Relaxed surfaces of SPK5 (P63/mmc)

Miller indices refer to the conventional cell with roughly a = 5.4 Å, c = 18.7 Å. A slab's termination, or an adsorbate's site, needn't be the most stable one. Unless it was free, the lattice is the bulk crystal's, which may come from another functional.

A (10-10) slab (20 K, 4 P and 4 S atoms), relaxed in RPBE with the first 20 atoms held:
28
Lattice="5.6519 0 0 0 19.4217 0 0 0 26.981" pbc="T T F"
S 2.826 0 11.043
K 2.826 3.141 11.043
K 2.826 6.57 11.043
S 2.826 9.711 11.043
K 2.826 12.852 11.043
K 2.826 16.281 11.043
K 0 1.145 12.675
P 0 4.855 12.675
K 0 8.566 12.675
K 0 14.566 12.675
K 2.826 4.855 14.306
K 2.826 10.856 14.306
P 2.826 14.566 14.306
K 2.826 18.276 14.306
S 0 0 15.938
K 0 3.141 15.938
K 0 6.57 15.938
S 0 9.711 15.938
K 0 12.852 15.938
K 0 16.281 15.938
K 2.826 14.566 7.617
P 0 14.566 9.439
K 0 10.896 9.51
K 0 18.236 9.51
K 2.826 1.186 17.471
P 2.826 4.855 17.542
K 2.826 8.525 17.471
K 0 4.855 19.364

A (10-10) slab with H added as an adsorbate (1 H, 20 K, 4 P and 4 S atoms), relaxed in RPBE with the first 18 atoms held:
29
Lattice="5.6519 0 0 0 19.4217 0 0 0 26.981" pbc="T T F"
K 2.826 14.566 6.367
P 0 14.566 8.189
K 0 10.896 8.26
K 0 18.236 8.26
S 2.826 0 9.793
K 2.826 3.141 9.793
K 2.826 6.57 9.793
S 2.826 9.711 9.793
K 2.826 12.852 9.793
K 2.826 16.281 9.793
K 0 1.145 11.425
P 0 4.855 11.425
K 0 8.566 11.425
K 0 14.566 11.425
K 2.826 4.855 13.056
K 2.826 10.856 13.056
P 2.826 14.566 13.056
K 2.826 18.276 13.056
S 0 9.685 14.645
S 0.005 0.03 14.65
K 0.003 3.082 14.694
K 0 6.632 14.691
K 0 12.81 14.735
K 0.004 16.326 14.739
P 2.828 4.878 16.234
K 2.832 0.827 16.267
K 2.826 8.882 16.261
H 2.828 4.823 17.679
K 0.003 4.879 18.246

A (10-10) slab with H added as an adsorbate (1 H, 20 K, 4 P and 4 S atoms, net moment 0.3 μB), relaxed in RPBE with the first 18 atoms held:
29
Lattice="5.6519 0 0 0 19.4217 0 0 0 26.981" pbc="T T F"
K 2.826 14.566 6.367
P 0 14.566 8.189
K 0 10.896 8.26
K 0 18.236 8.26
S 2.826 0 9.793
K 2.826 3.141 9.793
K 2.826 6.57 9.793
S 2.826 9.711 9.793
K 2.826 12.852 9.793
K 2.826 16.281 9.793
K 0 1.145 11.425
P 0 4.855 11.425
K 0 8.566 11.425
K 0 14.566 11.425
K 2.826 4.855 13.056
K 2.826 10.856 13.056
P 2.826 14.566 13.056
K 2.826 18.276 13.056
H 1.766 14.582 14.051
S 5.623 0.024 14.577
S 5.623 9.675 14.58
K 5.622 3.16 14.655
K 5.619 6.541 14.662
K 5.4 12.6 15.33
K 5.376 16.522 15.332
K 2.781 1.288 16.241
K 2.776 8.426 16.235
P 2.786 4.857 16.294
K 5.611 4.834 18.13
